Relaxed point defects in YMg (Pm-3m)

Each is one defect in a periodic cell, named by the atoms that it adds and removes. Nearby atoms may have rearranged, and its site needn't be the most stable one. Unless it was free, the lattice is the bulk crystal's, which may come from another functional.

One Y vacancy (Mg27Y26), relaxed in r2SCAN:
53
Lattice="11.4448 0 0 0 11.4448 0 0 0 11.4448" pbc="T T T"
Y 3.898 0 0
Y 7.547 0 0
Y 3.805 3.805 0
Y 7.64 3.805 0
Y 0 3.898 0
Y 0 7.547 0
Y 3.805 7.64 0
Y 7.64 7.64 0
Mg 1.819 1.819 1.819
Mg 9.626 1.819 1.819
Mg 1.819 9.626 1.819
Mg 9.626 9.626 1.819
Mg 5.722 1.921 1.921
Mg 1.921 5.722 1.921
Mg 5.722 5.722 1.911
Mg 9.524 5.722 1.921
Mg 5.722 9.524 1.921
Y 3.805 0 3.805
Y 7.64 0 3.805
Y 0 3.805 3.805
Y 3.795 3.795 3.795
Y 7.65 3.795 3.795
Y 0 7.64 3.805
Y 3.795 7.65 3.795
Y 7.65 7.65 3.795
Y 0 0 3.898
Mg 1.921 1.921 5.722
Mg 5.722 1.911 5.722
Mg 9.524 1.921 5.722
Mg 1.911 5.722 5.722
Mg 5.722 5.722 5.722
Mg 9.534 5.722 5.722
Mg 1.921 9.524 5.722
Mg 5.722 9.534 5.722
Mg 9.524 9.524 5.722
Y 0 0 7.547
Y 3.805 0 7.64
Y 7.64 0 7.64
Y 0 3.805 7.64
Y 3.795 3.795 7.65
Y 7.65 3.795 7.65
Y 0 7.64 7.64
Y 3.795 7.65 7.65
Y 7.65 7.65 7.65
Mg 5.722 1.921 9.524
Mg 1.921 5.722 9.524
Mg 5.722 5.722 9.534
Mg 9.524 5.722 9.524
Mg 5.722 9.524 9.524
Mg 1.819 1.819 9.626
Mg 9.626 1.819 9.626
Mg 1.819 9.626 9.626
Mg 9.626 9.626 9.626

One Mg vacancy (Mg26Y27), relaxed in r2SCAN:
53
Lattice="11.4448 0 0 0 11.4448 0 0 0 11.4448" pbc="T T T"
Y 0.024 0.024 0.024
Y 3.791 0.024 0.024
Y 0.024 3.791 0.024
Y 3.791 3.791 0.024
Y 7.63 7.63 0.005
Mg 5.825 1.907 1.907
Mg 9.434 1.907 1.907
Mg 5.71 5.71 1.907
Mg 9.55 5.71 1.907
Mg 1.907 5.825 1.907
Mg 1.907 9.434 1.907
Mg 5.71 9.55 1.907
Mg 9.55 9.55 1.907
Y 0.024 0.024 3.791
Y 3.791 0.024 3.791
Y 0.024 3.791 3.791
Y 3.791 3.791 3.791
Y 7.63 3.833 3.833
Y 3.833 7.63 3.833
Y 7.63 7.63 3.81
Y 11.427 7.63 3.833
Y 7.63 11.427 3.833
Mg 5.71 1.907 5.71
Mg 9.55 1.907 5.71
Mg 1.907 5.71 5.71
Mg 5.714 5.714 5.714
Mg 9.545 5.714 5.714
Mg 5.714 9.545 5.714
Mg 9.545 9.545 5.714
Mg 1.907 9.55 5.71
Mg 1.907 1.907 5.825
Y 7.63 0.005 7.63
Y 3.833 3.833 7.63
Y 7.63 3.81 7.63
Y 11.427 3.833 7.63
Y 0.005 7.63 7.63
Y 3.81 7.63 7.63
Y 7.63 7.63 7.63
Y 3.833 11.427 7.63
Y 11.427 11.427 7.63
Mg 1.907 1.907 9.434
Mg 5.714 5.714 9.545
Mg 9.545 5.714 9.545
Mg 5.714 9.545 9.545
Mg 9.545 9.545 9.545
Mg 5.71 1.907 9.55
Mg 9.55 1.907 9.55
Mg 1.907 5.71 9.55
Mg 1.907 9.55 9.55
Y 7.63 3.833 11.427
Y 3.833 7.63 11.427
Y 11.427 7.63 11.427
Y 7.63 11.427 11.427
